Relaxed structures: P63mc MgTe(11-20) on I4/mmm Ba2ZnN2(110)

2 cells of MgTe(11-20) on 3 of Ba2ZnN2(110), with [0001] along [1-1-1]; the film is strained by +1.6% and −4.7% in the plane and +1.3% along its normal. The learned potential PET-MAD placed the film on the substrate, for up to three pairs of terminations. DFT then relaxed up to 6 Å on each side of the interface, with the rest of the substrate held and the rest of the film rigid, and the same atoms of each slab alone.

The interface (48 Ba, 32 Mg, 48 N, 32 Te and 24 Zn atoms), relaxed in r2SCAN+rVV10:
184
Lattice="2.9315 6.4571 0 -14.6575 6.4571 0 0 0 53.76" pbc="T T F"
Ba 0 2.092 7.159
Ba -8.793 4.366 7.159
Ba -2.93 4.366 7.159
Zn -11.736 6.453 7.186
Zn -5.873 6.453 7.186
Zn -0.01 6.453 7.186
Ba -8.794 8.55 7.159
Ba -2.931 8.55 7.159
Ba -11.725 10.823 7.159
N -2.936 1.811 7.298
N -5.887 4.637 7.302
N -0.024 4.637 7.302
N -11.731 8.268 7.298
N -5.868 8.268 7.298
N -8.818 11.094 7.302
N -0.006 1.819 9.975
N -8.805 4.638 9.976
N -2.942 4.638 9.976
Zn -8.8 6.457 9.982
Zn -2.937 6.457 9.982
Zn 2.926 6.457 9.982
N -8.801 8.277 9.975
N -2.938 8.276 9.975
N -11.737 11.095 9.976
Ba -2.933 2.002 10.071
Ba -5.866 4.459 10.073
Ba -0.003 4.459 10.073
Ba -11.727 8.46 10.071
Ba -5.864 8.46 10.071
Ba -8.797 10.916 10.073
N -2.931 1.824 12.989
Ba 0 2.006 12.989
Ba -8.794 4.451 12.989
Ba -2.932 4.451 12.989
N -5.863 4.633 12.989
N 0 4.633 12.989
Zn -11.726 6.457 12.989
Zn -5.863 6.457 12.989
Zn 0 6.457 12.989
N -11.726 8.281 12.989
N -5.863 8.281 12.989
Ba -8.794 8.463 12.989
Ba -2.932 8.463 12.989
Ba -11.726 10.908 12.989
N -8.794 11.09 12.989
Zn 0 0 15.921
N 0 1.824 15.921
Ba -2.932 2.006 15.921
Ba -5.863 4.451 15.921
Ba 0 4.451 15.921
N -8.794 4.633 15.921
N -2.932 4.633 15.921
Zn -8.794 6.457 15.921
Zn -2.932 6.457 15.921
N -8.794 8.281 15.921
N -2.932 8.281 15.921
Ba -11.726 8.463 15.921
Ba -5.863 8.463 15.921
Ba -8.794 10.908 15.921
N -11.726 11.09 15.921
N -2.931 1.824 18.852
Ba 0 2.006 18.852
Ba -8.794 4.451 18.852
Ba -2.932 4.451 18.852
N -5.863 4.633 18.852
N 0 4.633 18.852
Zn -11.726 6.457 18.852
Zn -5.863 6.457 18.852
Zn 0 6.457 18.852
N -11.726 8.281 18.852
N -5.863 8.281 18.852
Ba -8.794 8.463 18.852
Ba -2.932 8.463 18.852
Ba -11.726 10.908 18.852
N -8.794 11.09 18.852
Zn 0 0 21.784
N 0 1.824 21.784
Ba -2.932 2.006 21.784
Ba -5.863 4.451 21.784
Ba 0 4.451 21.784
N -8.794 4.633 21.784
N -2.932 4.633 21.784
Zn -8.794 6.457 21.784
Zn -2.932 6.457 21.784
N -8.794 8.281 21.784
N -2.932 8.281 21.784
Ba -11.726 8.463 21.784
Ba -5.863 8.463 21.784
Ba -8.794 10.908 21.784
N -11.726 11.09 21.784
N -5.787 4.768 24.536
Ba -0.029 1.928 24.591
N -2.865 1.815 24.713
Ba -8.74 4.506 24.733
Ba -2.976 4.536 24.721
N -0.068 4.616 24.664
Zn -0.012 6.441 24.696
Zn -5.856 6.562 24.655
N -5.958 8.386 24.689
Ba -2.898 8.619 24.688
Ba -11.752 10.83 24.676
Zn -11.743 6.382 24.785
N -11.872 8.189 24.813
Ba -8.816 8.436 24.781
N -8.672 11.022 24.77
N -2.951 8.386 27.329
N -11.617 10.925 27.267
Ba -5.673 8.475 27.444
Ba -3.008 1.965 27.525
Ba -0.012 4.125 27.466
Zn -2.854 6.607 27.643
Ba -8.961 10.798 27.603
Ba -11.896 8.431 27.829
Zn -11.839 12.656 27.758
Zn -8.741 6.366 27.906
N -9.105 8.189 27.856
N -2.667 4.829 27.953
N -0.3 1.528 28.142
N -8.411 4.561 28.069
Ba -5.68 4.227 28.567
Mg -2.232 5.021 30.032
Mg -9.101 8.137 30.006
Mg -0.858 1.23 30.127
Mg -8.924 4.314 30.083
Te -10.993 6.112 30.411
Te 0.588 5.199 30.481
Te -6.456 7.981 30.577
Te -3.288 2.617 30.759
Te -10.332 9.638 32.286
Te -7.115 4.33 32.396
Te -3.079 6.368 32.501
Te 0.36 1.2 32.638
Mg 1.575 3.687 32.569
Mg -5.056 2.463 32.803
Mg -12.336 5.737 32.767
Mg -5.773 6.708 32.89
Mg -8.536 4.15 34.836
Mg -9.614 8.515 34.78
Mg -1.262 0.957 34.884
Te 0.602 4.87 34.904
Mg -2.166 5.236 34.863
Te -10.659 5.947 34.941
Te -3.376 2.745 34.98
Te -6.841 8.132 34.98
Te 0.292 1.087 37.208
Mg -4.915 2.517 37.209
Mg 1.439 3.591 37.208
Te -7.037 4.315 37.208
Mg -12.244 5.745 37.209
Te -3.129 6.468 37.208
Mg -5.889 6.82 37.208
Te -10.458 9.696 37.208
Mg -1.251 0.902 39.516
Te -3.373 2.701 39.515
Mg -8.58 4.131 39.516
Te 0.535 4.853 39.515
Mg -2.225 5.205 39.516
Te -10.701 5.929 39.515
Te -6.794 8.082 39.515
Mg -9.554 8.434 39.516
Te 0.292 1.087 41.823
Mg -4.915 2.517 41.823
Mg 1.439 3.591 41.823
Te -7.037 4.315 41.823
Mg -12.244 5.745 41.823
Te -3.129 6.468 41.823
Mg -5.889 6.82 41.823
Te -10.458 9.696 41.823
Te -3.378 2.719 44.122
Te 0.555 4.865 44.121
Te -10.707 5.947 44.122
Te -6.773 8.094 44.121
Mg -1.206 0.935 44.205
Mg -8.534 4.164 44.205
Mg -2.233 5.257 44.203
Mg -9.562 8.486 44.203
Mg -5.461 2.407 45.913
Mg -12.79 5.635 45.913
Mg -5.602 6.347 45.91
Mg -12.93 9.575 45.91
Te 0.101 1.093 46.633
Te -7.228 4.322 46.633
Te -2.992 6.31 46.638
Te -10.32 9.538 46.638

The strained slab of P63mc MgTe(11-20) alone (32 Mg and 32 Te atoms), relaxed in r2SCAN+rVV10:
64
Lattice="2.9315 6.4571 0 -14.6575 6.4571 0 0 0 30.24" pbc="T T F"
Te -3.587 2.676 6.85
Te 0.653 4.661 6.84
Te -10.916 5.904 6.849
Te -6.676 7.889 6.841
Mg -1.952 4.689 7.592
Mg 1.101 7.214 7.59
Mg -9.28 7.917 7.592
Mg -6.227 10.442 7.59
Mg -4.916 2.517 9.263
Mg 1.425 3.589 9.259
Mg -12.245 5.745 9.263
Mg -5.903 6.817 9.26
Te 0.246 1.07 9.387
Te -7.083 4.299 9.388
Te -3.118 6.434 9.385
Te -10.447 9.662 9.385
Te -3.41 2.681 11.639
Te 0.531 4.813 11.632
Te -10.739 5.91 11.639
Te -6.798 8.042 11.633
Mg -1.289 0.882 11.7
Mg -8.618 4.11 11.7
Mg -2.232 5.176 11.701
Mg -9.56 8.404 11.702
Te 0.278 1.082 13.971
Mg -4.93 2.512 13.971
Mg 1.425 3.587 13.971
Te -7.051 4.311 13.971
Mg -12.258 5.74 13.971
Te -3.144 6.463 13.971
Mg -5.904 6.815 13.971
Te -10.472 9.692 13.971
Mg -1.265 0.898 16.279
Te -3.387 2.696 16.278
Mg -8.594 4.126 16.279
Te 0.521 4.849 16.278
Mg -2.239 5.201 16.279
Te -10.716 5.925 16.278
Te -6.808 8.078 16.278
Mg -9.568 8.43 16.279
Te 0.278 1.082 18.586
Mg -4.93 2.512 18.586
Mg 1.425 3.587 18.586
Te -7.051 4.311 18.586
Mg -12.258 5.74 18.586
Te -3.144 6.463 18.586
Mg -5.904 6.815 18.586
Te -10.472 9.692 18.586
Te -3.392 2.714 20.885
Te 0.541 4.861 20.884
Te -10.721 5.943 20.885
Te -6.788 8.089 20.884
Mg -1.22 0.931 20.968
Mg -8.549 4.159 20.968
Mg -2.248 5.253 20.966
Mg -9.576 8.481 20.966
Mg -5.616 6.342 22.673
Mg -2.544 8.859 22.676
Mg -12.945 9.571 22.673
Mg -9.872 12.088 22.676
Te 0.087 1.089 23.396
Te -7.242 4.318 23.396
Te -3.006 6.305 23.401
Te -10.335 9.534 23.401
